Relaxed structures: I41/amd YVO4(100) on P61 In2Se3(10-10)

3 cells of YVO4(100) on 1 of In2Se3(10-10), with [010] along [1-210]; the film is strained by +2.5% and +1.4% in the plane and −0.9% along its normal. The learned potential PET-MAD placed the film on the substrate, for up to three pairs of terminations. DFT then relaxed up to 6 Å on each side of the interface, with the rest of the substrate held and the rest of the film rigid, and the same atoms of each slab alone.

The interface (48 In, 144 O, 72 Se, 36 V and 36 Y atoms), relaxed in r2SCAN+rVV10:
336
Lattice="7.2031 0 0 0 19.3163 0 0 0 60.48" pbc="T T F"
Se 5.067 2.857 7.444
Se 2.423 6.289 7.719
Se 4.628 10.372 7.705
Se 2.018 13.69 7.845
Se 2.478 18.684 7.851
Se 5.296 15.627 8.004
In 4.662 0.604 8.445
In 2.98 3.968 8.373
In 4.364 12.811 8.424
In 2.749 16.016 8.54
Se 5.8 6.843 9.619
Se 1.232 9.594 9.802
Se 1.254 2.766 9.856
In 1.194 6.951 9.881
In 5.759 9.678 9.883
In 6.253 16.294 10.26
In 1.425 19.25 10.253
Se 6.122 12.696 10.376
Se 5.993 19.046 10.41
Se 1.54 16.506 10.824
Se 5.126 3.634 11.813
In 4.76 6.54 11.986
Se 2.163 12.815 11.99
In 2.555 3.28 12.099
Se 2.17 6.09 12.142
In 2.267 10.158 12.104
Se 2.922 0.422 12.328
Se 4.711 9.368 12.306
In 4.662 13.394 12.309
Se 4.597 16.055 12.252
Se 6.079 18.993 14.078
In 6.081 3.753 14.222
Se 6.271 6.388 14.2
Se 0.728 10.049 14.188
Se 1.41 15.774 14.244
In 1.287 0.534 14.317
In 1.052 12.889 14.394
Se 1.401 3.168 14.471
In 6.03 16.108 14.464
Se 5.689 13.268 14.642
Se 2.241 6.829 15.902
Se 4.87 9.607 16.085
Se 4.669 2.896 16.19
In 4.794 6.973 16.26
In 2.225 9.669 16.286
In 4.978 0.011 16.426
Se 2.534 12.555 16.521
In 2.409 16.631 16.451
Se 2.333 19.265 16.626
Se 4.962 16.488 16.81
Se 1.514 3.61 18.07
In 1.173 6.45 18.248
Se 5.802 12.826 18.241
In 6.151 3.23 18.318
In 5.916 10.192 18.394
Se 6.476 0.391 18.524
Se 5.793 6.116 18.468
In 1.122 13.412 18.489
Se 0.932 16.046 18.511
Se 1.124 9.335 18.633
Se 2.478 18.993 20.316
Se 2.67 6.388 20.438
Se 4.329 10.049 20.426
In 2.48 3.753 20.46
Se 5.012 15.774 20.482
In 4.889 0.534 20.556
In 4.654 12.889 20.632
Se 5.002 3.168 20.709
In 2.428 16.108 20.702
Se 2.088 13.268 20.88
Se 5.843 6.829 22.14
Se 1.269 9.607 22.323
Se 1.067 2.896 22.429
In 1.193 6.973 22.498
In 5.827 9.669 22.524
In 1.377 0.011 22.664
In 6.01 16.631 22.689
Se 6.136 12.555 22.759
Se 5.934 19.265 22.864
Se 1.36 16.488 23.048
Se 5.115 3.61 24.308
In 4.775 6.45 24.486
Se 2.201 12.826 24.479
In 2.55 3.23 24.556
In 2.314 10.192 24.632
Se 2.191 6.116 24.706
In 4.723 13.412 24.728
Se 4.534 16.046 24.749
Se 2.874 0.391 24.762
Se 4.726 9.335 24.871
Se 0.561 10.121 26.501
Se 1.362 15.793 26.562
Se 6.129 19.009 26.644
In 6.047 3.695 26.746
In 1.346 0.556 26.842
Se 6.036 6.347 26.825
In 1.005 12.988 26.802
In 6.013 16.171 26.947
Se 1.413 3.197 26.955
Se 5.64 13.268 27.156
Se 1.968 6.889 27.976
In 2.031 9.694 28.549
Se 4.678 9.568 28.635
In 4.378 6.908 28.783
In 2.331 16.607 28.829
Se 5.012 2.841 28.954
Se 2.208 12.522 29.092
Se 2.452 19.271 29.112
In 5.11 19.258 29.053
Se 4.855 16.394 29.265
In 0.595 6.561 30.187
In 0.282 13.683 30.355
Se 0.657 16.111 30.673
In 6.881 2.763 30.835
Se 0.989 9.113 30.834
In 5.782 9.997 30.924
Se 5.361 6.134 31.018
Se 6.676 0.164 31.125
Se 1.67 4.434 31.053
Se 5.465 12.518 31.383
O 6.052 2.674 32.853
O 5.749 9.069 32.875
O 2.64 2.87 33.041
O 6.026 15.269 32.98
O 2.628 15.907 33.02
O 2.686 9.593 33.066
O 1.019 7.383 33.932
O 1.159 13.61 33.996
O 1.163 0.72 34.141
O 0.198 17.509 34.128
Y 6.09 0.279 34.188
V 6.034 3.618 34.248
O 0.127 4.749 34.239
Y 2.427 4.996 34.206
Y 5.967 6.815 34.219
O 3.68 7.165 34.186
V 2.425 8.369 34.18
O 0.146 11.073 34.165
Y 6.061 13.284 34.248
V 2.475 14.762 34.199
V 6.066 16.402 34.188
O 4.764 17.545 34.158
O 3.821 0.681 34.265
V 2.51 1.812 34.285
O 4.707 4.71 34.251
V 5.985 10.044 34.27
Y 2.436 11.534 34.327
O 3.77 13.622 34.252
Y 2.473 17.904 34.29
O 4.72 11.16 34.424
O 6.054 2.391 35.468
O 6.03 8.817 35.483
O 6.078 15.294 35.534
O 2.385 15.866 35.549
O 2.415 3.019 35.557
O 2.34 9.415 35.565
O 2.368 5.647 36.399
O 6.014 6.261 36.416
O 6.08 12.69 36.441
O 2.414 18.491 36.441
O 6.061 19.11 36.414
O 2.372 12.059 36.452
V 2.414 0.312 37.734
O 1.099 1.405 37.734
O 3.742 1.388 37.734
Y 6.022 1.889 37.7
Y 2.405 3.543 37.724
O 0.119 4.023 37.707
O 4.692 4.039 37.705
V 6.013 5.125 37.714
V 2.398 6.748 37.719
O 3.726 7.83 37.727
Y 6.008 8.333 37.722
Y 2.406 9.963 37.732
O 0.123 10.442 37.731
O 4.693 10.474 37.703
V 6.025 11.555 37.727
V 2.41 13.197 37.745
O 3.743 14.264 37.738
Y 6.025 14.775 37.721
Y 2.418 16.411 37.728
O 0.139 16.898 37.745
O 4.703 16.908 37.717
V 6.03 17.992 37.722
O 1.081 7.835 37.752
O 1.102 14.291 37.762
O 2.394 5.632 39.031
O 6.033 6.226 39.03
O 2.394 12.071 39.031
O 6.033 12.665 39.03
O 2.394 18.51 39.031
O 6.033 19.104 39.03
O 6.005 2.408 39.934
O 2.422 3.008 39.935
O 6.005 8.846 39.934
O 2.422 9.447 39.935
O 6.005 15.285 39.934
O 2.422 15.886 39.935
Y 6.015 0.307 41.243
O 1.087 0.782 41.246
O 3.72 0.811 41.24
V 2.403 1.892 41.243
V 6.024 3.525 41.241
O 0.135 4.636 41.244
O 4.707 4.606 41.239
Y 2.41 5.109 41.242
Y 6.015 6.746 41.243
O 1.087 7.221 41.246
O 3.72 7.25 41.24
V 2.403 8.33 41.243
V 6.024 9.964 41.241
O 4.707 11.044 41.239
O 0.135 11.074 41.244
Y 2.41 11.547 41.242
Y 6.015 13.184 41.243
O 1.087 13.66 41.246
O 3.72 13.689 41.24
V 2.403 14.769 41.243
V 6.024 16.403 41.241
O 0.135 17.513 41.244
O 4.707 17.483 41.239
Y 2.41 17.986 41.242
O 5.996 2.413 42.551
O 2.431 3.006 42.55
O 5.996 8.852 42.551
O 2.431 9.445 42.55
O 5.996 15.29 42.551
O 2.431 15.884 42.55
O 2.404 5.627 43.454
O 6.024 6.228 43.455
O 2.404 12.066 43.454
O 6.024 12.666 43.455
O 2.404 18.505 43.454
O 6.024 19.105 43.455
V 2.423 0.306 44.761
O 1.106 1.386 44.759
O 3.737 1.416 44.764
Y 6.012 1.889 44.763
Y 2.413 3.526 44.763
O 0.118 4.031 44.76
O 4.689 4.001 44.767
V 6.004 5.111 44.763
V 2.423 6.745 44.761
O 1.106 7.825 44.759
O 3.737 7.855 44.764
Y 6.012 8.328 44.763
Y 2.413 9.965 44.763
O 4.689 10.44 44.767
O 0.118 10.469 44.76
V 6.004 11.55 44.763
V 2.423 13.184 44.761
O 1.106 14.264 44.759
O 3.737 14.294 44.764
Y 6.012 14.767 44.763
Y 2.413 16.404 44.763
O 0.118 16.908 44.76
O 4.689 16.879 44.767
V 6.004 17.989 44.763
O 2.394 5.632 46.072
O 6.033 6.226 46.071
O 2.394 12.071 46.072
O 6.033 12.665 46.071
O 2.394 18.51 46.072
O 6.033 19.104 46.071
O 6.005 2.408 46.975
O 2.422 3.008 46.976
O 6.005 8.846 46.975
O 2.422 9.447 46.976
O 6.005 15.285 46.975
O 2.422 15.886 46.976
Y 6.013 0.294 48.295
O 1.095 0.807 48.275
O 3.727 0.798 48.272
V 2.415 1.893 48.275
V 6.012 3.524 48.273
O 0.127 4.612 48.274
O 4.699 4.617 48.27
Y 2.412 5.122 48.296
Y 6.013 6.733 48.295
O 1.095 7.246 48.275
O 3.727 7.236 48.272
V 2.415 8.332 48.275
V 6.012 9.963 48.273
O 0.127 11.051 48.274
O 4.699 11.056 48.27
Y 2.412 11.561 48.296
Y 6.013 13.172 48.295
O 1.095 13.684 48.275
O 3.727 13.675 48.272
V 2.415 14.77 48.275
V 6.012 16.402 48.273
O 0.127 17.49 48.274
O 4.699 17.495 48.27
Y 2.412 18 48.296
O 6.009 2.387 49.571
O 2.416 3.031 49.571
O 6.009 8.826 49.571
O 2.416 9.469 49.571
O 6.009 15.265 49.571
O 2.416 15.908 49.571
O 2.416 5.64 50.489
O 6.014 6.214 50.488
O 2.416 12.079 50.489
O 6.014 12.653 50.488
O 2.416 18.518 50.489
O 6.014 19.091 50.488
Y 6.012 1.821 51.72
Y 2.411 3.588 51.721
Y 6.012 8.259 51.72
Y 2.411 10.027 51.721
Y 6.012 14.698 51.72
Y 2.411 16.465 51.721
V 2.412 0.311 51.849
V 6.015 5.102 51.847
V 2.412 6.749 51.849
V 6.015 11.541 51.847
V 2.412 13.188 51.849
V 6.015 17.98 51.847
O 1.1 1.454 51.902
O 3.725 1.455 51.908
O 0.124 3.958 51.9
O 4.701 3.962 51.904
O 1.1 7.892 51.902
O 3.725 7.893 51.908
O 0.124 10.397 51.9
O 4.701 10.401 51.904
O 1.1 14.331 51.902
O 3.725 14.332 51.908
O 0.124 16.835 51.9
O 4.701 16.84 51.904
O 2.408 5.589 53.032
O 6.014 6.261 53.03
O 2.408 12.028 53.032
O 6.014 12.7 53.03
O 2.408 18.467 53.032
O 6.014 19.139 53.03

The strained slab of I41/amd YVO4(100) alone (144 O, 36 V and 36 Y atoms), relaxed in r2SCAN+rVV10:
216
Lattice="7.2031 0 0 0 19.3163 0 0 0 33.6" pbc="T T F"
O 6.014 2.377 6.771
O 2.413 3.049 6.771
O 6.013 8.816 6.771
O 2.412 9.488 6.772
O 6.014 15.255 6.771
O 2.412 15.927 6.772
O 1.096 0.754 7.907
O 3.729 0.752 7.905
O 0.128 4.674 7.906
O 4.698 4.675 7.904
O 1.095 7.193 7.907
O 3.728 7.191 7.905
O 0.127 11.113 7.906
O 4.697 11.113 7.905
O 1.096 13.632 7.907
O 3.728 13.63 7.905
O 0.127 17.552 7.905
O 4.698 17.552 7.904
V 2.413 1.892 7.96
V 6.014 3.535 7.958
V 2.412 8.331 7.96
V 6.013 9.974 7.958
V 2.413 14.769 7.96
V 6.014 16.412 7.958
Y 6.014 0.38 8.078
Y 2.413 5.045 8.078
Y 6.013 6.819 8.078
Y 2.412 11.484 8.079
Y 6.013 13.258 8.078
Y 2.413 17.923 8.078
O 6.011 2.434 9.319
O 2.416 2.994 9.32
O 6.011 8.873 9.319
O 2.415 9.432 9.319
O 6.011 15.312 9.319
O 2.415 15.871 9.32
O 2.412 5.614 10.229
O 6.014 6.253 10.229
O 2.412 12.052 10.229
O 6.014 12.692 10.228
O 2.412 18.491 10.229
O 6.014 19.131 10.228
V 2.409 0.311 11.527
O 1.093 1.401 11.526
O 3.732 1.393 11.535
Y 6.014 1.906 11.513
Y 2.412 3.522 11.514
O 0.13 4.027 11.526
O 4.694 4.035 11.536
V 6.017 5.118 11.527
V 2.409 6.749 11.527
O 1.093 7.84 11.526
O 3.732 7.832 11.535
Y 6.014 8.344 11.513
Y 2.412 9.961 11.514
O 0.13 10.466 11.526
O 4.694 10.474 11.536
V 6.017 11.557 11.527
V 2.409 13.188 11.527
O 1.093 14.279 11.526
O 3.732 14.271 11.535
Y 6.014 14.783 11.513
Y 2.412 16.4 11.514
O 0.13 16.905 11.526
O 4.694 16.913 11.536
V 6.017 17.996 11.527
O 2.394 5.638 12.828
O 6.032 6.231 12.827
O 2.394 12.076 12.828
O 6.032 12.67 12.827
O 2.394 18.515 12.828
O 6.032 19.109 12.827
O 6.005 2.413 13.731
O 2.422 3.014 13.732
O 6.005 8.852 13.731
O 2.422 9.452 13.732
O 6.005 15.29 13.731
O 2.422 15.891 13.732
Y 6.014 0.312 15.04
O 1.087 0.787 15.044
O 3.72 0.817 15.037
V 2.402 1.897 15.04
V 6.024 3.531 15.038
O 0.135 4.641 15.041
O 4.707 4.611 15.036
Y 2.41 5.114 15.04
Y 6.014 6.751 15.04
O 1.087 7.226 15.044
O 3.72 7.255 15.037
V 2.402 8.336 15.04
V 6.024 9.97 15.038
O 4.707 11.05 15.036
O 0.135 11.08 15.041
Y 2.41 11.553 15.04
Y 6.014 13.19 15.04
O 1.087 13.665 15.044
O 3.72 13.694 15.037
V 2.402 14.774 15.04
V 6.024 16.408 15.038
O 0.135 17.519 15.041
O 4.707 17.488 15.036
Y 2.41 17.992 15.04
O 5.996 2.418 16.349
O 2.431 3.012 16.348
O 5.996 8.857 16.349
O 2.431 9.451 16.348
O 5.996 15.296 16.349
O 2.431 15.889 16.348
O 2.404 5.632 17.252
O 6.023 6.233 17.253
O 2.404 12.071 17.252
O 6.023 12.672 17.253
O 2.404 18.51 17.252
O 6.023 19.11 17.253
V 2.423 0.311 18.559
O 1.106 1.391 18.557
O 3.736 1.422 18.562
Y 6.012 1.895 18.56
Y 2.413 3.532 18.561
O 0.118 4.036 18.558
O 4.688 4.007 18.564
V 6.004 5.116 18.561
V 2.423 6.75 18.559
O 1.106 7.83 18.557
O 3.736 7.86 18.562
Y 6.012 8.334 18.56
Y 2.413 9.97 18.561
O 4.688 10.445 18.564
O 0.118 10.475 18.558
V 6.004 11.555 18.561
V 2.423 13.189 18.559
O 1.106 14.269 18.557
O 3.736 14.299 18.562
Y 6.012 14.772 18.56
Y 2.413 16.409 18.561
O 0.118 16.913 18.558
O 4.688 16.884 18.564
V 6.004 17.994 18.561
O 2.394 5.638 19.869
O 6.032 6.231 19.868
O 2.394 12.076 19.869
O 6.032 12.67 19.868
O 2.394 18.515 19.869
O 6.032 19.109 19.868
O 6.005 2.413 20.772
O 2.422 3.014 20.773
O 6.005 8.852 20.772
O 2.422 9.452 20.773
O 6.005 15.29 20.772
O 2.422 15.891 20.773
Y 6.013 0.3 22.092
O 1.095 0.812 22.072
O 3.727 0.803 22.07
V 2.415 1.898 22.072
V 6.011 3.53 22.071
O 0.126 4.617 22.071
O 4.699 4.622 22.068
Y 2.412 5.127 22.093
Y 6.013 6.738 22.092
O 3.727 7.242 22.07
O 1.095 7.251 22.072
V 2.415 8.337 22.072
V 6.011 9.968 22.071
O 0.126 11.056 22.071
O 4.699 11.061 22.068
Y 2.412 11.566 22.093
Y 6.013 13.177 22.092
O 1.095 13.69 22.072
O 3.727 13.68 22.07
V 2.415 14.776 22.072
V 6.011 16.407 22.071
O 0.126 17.495 22.071
O 4.699 17.5 22.068
Y 2.412 18.005 22.093
O 6.009 2.393 23.368
O 2.416 3.036 23.368
O 6.009 8.831 23.368
O 2.416 9.475 23.368
O 6.009 15.27 23.368
O 2.416 15.914 23.368
O 2.416 5.646 24.286
O 6.013 6.219 24.286
O 2.416 12.084 24.286
O 6.013 12.658 24.286
O 2.416 18.523 24.286
O 6.013 19.097 24.286
Y 6.012 1.826 25.517
Y 2.411 3.593 25.518
Y 6.012 8.265 25.517
Y 2.411 10.032 25.518
Y 6.012 14.703 25.517
Y 2.411 16.471 25.518
V 2.411 0.316 25.647
V 6.015 5.107 25.644
V 2.411 6.755 25.647
V 6.015 11.546 25.644
V 2.411 13.193 25.647
V 6.015 17.985 25.644
O 1.099 1.459 25.7
O 3.724 1.46 25.706
O 0.124 3.963 25.697
O 4.701 3.967 25.702
O 1.099 7.898 25.7
O 3.724 7.899 25.706
O 0.124 10.402 25.697
O 4.701 10.406 25.702
O 1.099 14.336 25.7
O 3.724 14.338 25.706
O 0.124 16.841 25.697
O 4.701 16.845 25.702
O 2.408 5.595 26.829
O 6.014 6.266 26.828
O 2.408 12.033 26.829
O 6.014 12.705 26.828
O 2.408 18.472 26.829
O 6.014 19.144 26.828

The interface (48 In, 144 O, 72 Se, 36 V and 36 Y atoms), relaxed in r2SCAN+rVV10:
336
Lattice="7.2031 0 0 0 19.3163 0 0 0 60.48" pbc="T T F"
Se 1.992 7.139 6.74
Se 1.872 12.246 6.892
Se 4.863 9.611 7.064
In 4.394 7.189 7.614
In 2.194 9.88 7.613
Se 1.607 3.582 8.84
Se 5.685 5.518 8.9
Se 6.052 0.214 9
Se 1.3 16.096 8.996
In 0.967 6.34 9.075
Se 5.806 12.927 9.063
In 1.224 13.556 9.057
In 6.468 2.644 9.396
In 5.927 10.398 9.36
Se 0.909 9.1 9.722
Se 2.375 19.102 11.032
Se 2.63 6.308 11.148
Se 4.257 10.029 11.237
Se 4.916 15.878 11.24
In 4.848 0.385 11.276
In 2.626 3.654 11.256
In 4.637 13.115 11.42
In 2.253 16.042 11.356
Se 2.059 13.185 11.527
Se 5.124 3.087 11.605
Se 5.843 6.829 12.875
Se 1.269 9.607 13.058
Se 1.067 2.896 13.163
In 1.193 6.973 13.233
In 5.827 9.669 13.259
In 1.377 0.011 13.399
In 6.01 16.631 13.424
Se 6.136 12.555 13.494
Se 5.934 19.265 13.599
Se 1.36 16.488 13.783
Se 5.115 3.61 15.043
In 4.775 6.45 15.221
Se 2.201 12.826 15.213
In 2.55 3.23 15.291
Se 2.191 6.116 15.441
In 2.314 10.192 15.367
Se 2.874 0.391 15.496
In 4.723 13.412 15.462
Se 4.534 16.046 15.484
Se 4.726 9.335 15.606
Se 6.079 18.993 17.289
In 6.081 3.753 17.433
Se 6.271 6.388 17.411
Se 0.728 10.049 17.399
In 1.287 0.534 17.528
Se 1.41 15.774 17.454
In 1.052 12.889 17.605
Se 1.401 3.168 17.682
In 6.03 16.108 17.675
Se 5.689 13.268 17.853
Se 2.241 6.829 19.113
Se 4.87 9.607 19.296
Se 4.669 2.896 19.401
In 4.794 6.973 19.471
In 2.225 9.669 19.497
In 4.978 0.011 19.637
Se 2.534 12.555 19.732
In 2.409 16.631 19.662
Se 2.333 19.265 19.837
Se 4.962 16.488 20.02
Se 1.514 3.61 21.281
In 6.151 3.23 21.529
In 1.173 6.45 21.459
Se 5.802 12.826 21.452
In 5.916 10.192 21.605
Se 6.476 0.391 21.734
Se 5.793 6.116 21.679
In 1.122 13.412 21.7
Se 0.932 16.046 21.722
Se 1.124 9.335 21.844
Se 2.478 18.993 23.527
Se 2.67 6.388 23.649
Se 4.329 10.049 23.637
In 2.48 3.753 23.671
Se 5.012 15.774 23.692
In 4.889 0.534 23.766
In 4.654 12.889 23.843
Se 5.002 3.168 23.92
In 2.428 16.108 23.913
Se 2.088 13.268 24.091
Se 5.843 6.829 25.351
Se 1.269 9.607 25.534
Se 1.067 2.896 25.639
In 1.193 6.973 25.709
In 5.827 9.669 25.735
In 1.377 0.011 25.875
In 6.01 16.631 25.9
Se 6.136 12.555 25.97
Se 5.934 19.265 26.075
Se 1.36 16.488 26.259
In 2.588 3.516 27.677
Se 5.174 3.595 27.68
Se 2.048 12.839 27.666
Se 2.993 0.375 27.813
In 4.924 6.551 27.8
Se 2.272 6.247 27.912
In 2.279 10.14 27.907
In 4.599 13.238 27.879
Se 4.574 15.914 27.986
Se 4.776 9.466 28.075
In 1.221 0.698 29.576
Se 6.293 18.573 29.753
Se 1.378 3.248 29.998
In 0.941 12.454 30.034
In 6.054 4.119 30.081
In 6.041 15.693 30.132
Se 5.881 6.623 30.173
Se 5.603 12.921 30.237
Se 1.458 10.003 30.36
Se 1.052 15.068 31.328
Se 2.573 0.227 31.746
In 5.204 0.346 31.77
In 2.518 17.043 32.054
Se 5.778 2.75 32.336
Se 4.614 15.683 32.257
O 0.82 12.666 33.62
O 4.466 5.665 33.658
O 0.777 6.291 33.676
O 4.398 12.075 33.697
O 4.774 18.729 33.677
O 0.415 19.19 33.685
O 2.205 17.073 34.322
O 3.14 1.452 34.847
O 2.146 3.977 34.758
O 3.131 7.944 34.777
O 5.765 7.934 34.833
O 2.135 10.409 34.796
O 6.705 10.42 34.801
V 0.821 11.535 34.842
V 0.795 18.052 34.829
Y 0.826 1.967 34.947
Y 4.442 3.689 34.927
V 0.864 5.167 34.889
V 4.446 6.806 34.855
Y 0.846 8.298 34.943
V 4.394 13.204 34.909
O 3.093 14.378 34.911
Y 0.802 14.633 34.897
V 4.486 0.408 35.044
O 6.74 4.069 35.008
Y 4.422 10.045 34.954
O 5.754 14.286 34.956
Y 4.533 16.439 34.99
O 6.792 16.821 34.978
O 5.771 1.497 35.239
O 4.414 5.7 36.211
O 0.945 6.288 36.222
O 4.39 12.072 36.235
O 0.834 12.657 36.185
O 4.356 18.471 36.232
O 1.001 19.089 36.184
O 0.901 2.405 37.119
O 4.403 3.074 37.13
O 0.856 8.873 37.113
O 4.453 9.477 37.119
O 0.927 15.298 37.087
O 4.454 15.908 37.142
Y 0.874 0.326 38.4
O 3.152 0.823 38.426
O 5.789 0.841 38.393
V 4.458 1.928 38.412
V 0.871 3.551 38.414
O 6.746 4.626 38.408
O 2.176 4.65 38.431
Y 4.46 5.142 38.398
Y 0.867 6.776 38.411
O 3.145 7.268 38.435
O 5.787 7.27 38.423
V 4.463 8.352 38.42
V 0.864 9.993 38.416
O 2.178 11.087 38.415
O 6.745 11.076 38.426
Y 4.463 11.564 38.417
Y 0.875 13.197 38.393
O 3.152 13.687 38.442
O 5.798 13.707 38.426
V 4.467 14.777 38.434
V 0.882 16.416 38.4
O 2.191 17.514 38.431
O 6.76 17.507 38.386
Y 4.472 18.001 38.435
O 0.885 2.44 39.719
O 4.45 3.034 39.72
O 0.885 8.879 39.719
O 4.45 9.472 39.72
O 0.885 15.317 39.719
O 4.45 15.911 39.72
O 4.478 5.658 40.624
O 0.858 6.258 40.623
O 4.478 12.096 40.624
O 0.858 12.697 40.623
O 4.478 18.535 40.624
O 0.858 19.136 40.623
V 4.458 0.335 41.932
O 3.143 1.445 41.935
O 5.776 1.416 41.928
Y 0.868 1.92 41.932
Y 4.466 3.557 41.931
O 2.191 4.03 41.933
O 6.763 4.06 41.928
V 0.877 5.14 41.93
V 4.458 6.774 41.932
O 3.143 7.884 41.935
O 5.776 7.855 41.928
Y 0.868 8.359 41.932
Y 4.466 9.996 41.931
O 2.191 10.469 41.933
O 6.763 10.499 41.928
V 0.877 11.579 41.93
V 4.458 13.213 41.932
O 3.143 14.323 41.935
O 5.776 14.293 41.928
Y 0.868 14.798 41.932
Y 4.466 16.435 41.931
O 2.191 16.908 41.933
O 6.763 16.938 41.928
V 0.877 18.018 41.93
O 4.487 5.659 43.239
O 0.849 6.253 43.24
O 4.487 12.098 43.239
O 0.849 12.692 43.24
O 4.487 18.537 43.239
O 0.849 19.131 43.24
O 0.876 2.438 44.144
O 4.46 3.039 44.143
O 0.876 8.877 44.144
O 4.46 9.478 44.143
O 0.876 15.316 44.144
O 4.46 15.916 44.143
O 3.162 0.841 45.448
O 2.174 4.635 45.449
O 3.162 7.28 45.448
O 2.174 11.074 45.449
O 3.162 13.718 45.448
O 2.174 17.513 45.449
Y 0.865 0.338 45.452
O 5.793 0.811 45.453
V 4.479 1.921 45.45
V 0.857 3.555 45.452
O 6.744 4.664 45.456
Y 4.469 5.139 45.452
Y 0.865 6.777 45.452
O 5.793 7.249 45.453
V 4.479 8.36 45.45
V 0.857 9.994 45.452
O 6.744 11.103 45.456
Y 4.469 11.578 45.452
Y 0.865 13.215 45.452
O 5.793 13.688 45.453
V 4.479 14.799 45.45
V 0.857 16.432 45.452
O 6.744 17.542 45.456
Y 4.469 18.017 45.452
O 0.885 2.44 46.76
O 4.45 3.034 46.761
O 0.885 8.879 46.76
O 4.45 9.472 46.761
O 0.885 15.317 46.76
O 4.45 15.911 46.761
O 4.478 5.658 47.665
O 0.858 6.258 47.664
O 4.478 12.096 47.665
O 0.858 12.697 47.664
O 4.478 18.535 47.665
O 0.858 19.136 47.664
V 4.471 0.334 48.964
O 3.151 1.42 48.963
O 5.783 1.429 48.961
Y 0.866 1.933 48.984
Y 4.468 3.544 48.985
O 6.755 4.049 48.959
O 2.182 4.054 48.962
V 0.864 5.142 48.962
V 4.471 6.773 48.964
O 3.151 7.859 48.963
O 5.783 7.868 48.961
Y 0.866 8.372 48.984
Y 4.468 9.983 48.985
O 2.182 10.492 48.962
O 6.755 10.487 48.959
V 0.864 11.58 48.962
V 4.471 13.212 48.964
O 3.151 14.298 48.963
O 5.783 14.307 48.961
Y 0.866 14.81 48.984
Y 4.468 16.422 48.985
O 2.182 16.931 48.962
O 6.755 16.926 48.959
V 0.864 18.019 48.962
O 4.472 5.635 50.26
O 0.862 6.279 50.259
O 4.472 12.074 50.26
O 0.862 12.717 50.259
O 4.472 18.513 50.26
O 0.862 19.156 50.259
O 0.866 2.452 51.177
O 4.472 3.026 51.178
O 0.866 8.891 51.177
O 4.472 9.464 51.178
O 0.866 15.33 51.177
O 4.472 15.903 51.178
Y 0.865 0.406 52.408
Y 4.467 5.078 52.41
Y 0.865 6.845 52.408
Y 4.467 11.517 52.41
Y 0.865 13.284 52.408
Y 4.467 17.956 52.41
V 4.467 1.916 52.538
V 0.868 3.564 52.536
V 4.467 8.355 52.538
V 0.868 10.003 52.536
V 4.467 14.794 52.538
V 0.868 16.442 52.536
O 3.156 0.773 52.591
O 5.78 0.772 52.597
O 2.18 4.708 52.589
O 6.757 4.704 52.593
O 3.156 7.212 52.591
O 5.78 7.211 52.597
O 2.18 11.147 52.589
O 6.757 11.143 52.593
O 5.78 13.65 52.597
O 3.156 13.651 52.591
O 2.18 17.585 52.589
O 6.757 17.581 52.593
O 0.867 2.405 53.719
O 4.464 3.077 53.72
O 0.867 8.844 53.719
O 4.464 9.515 53.72
O 0.867 15.282 53.719
O 4.464 15.954 53.72
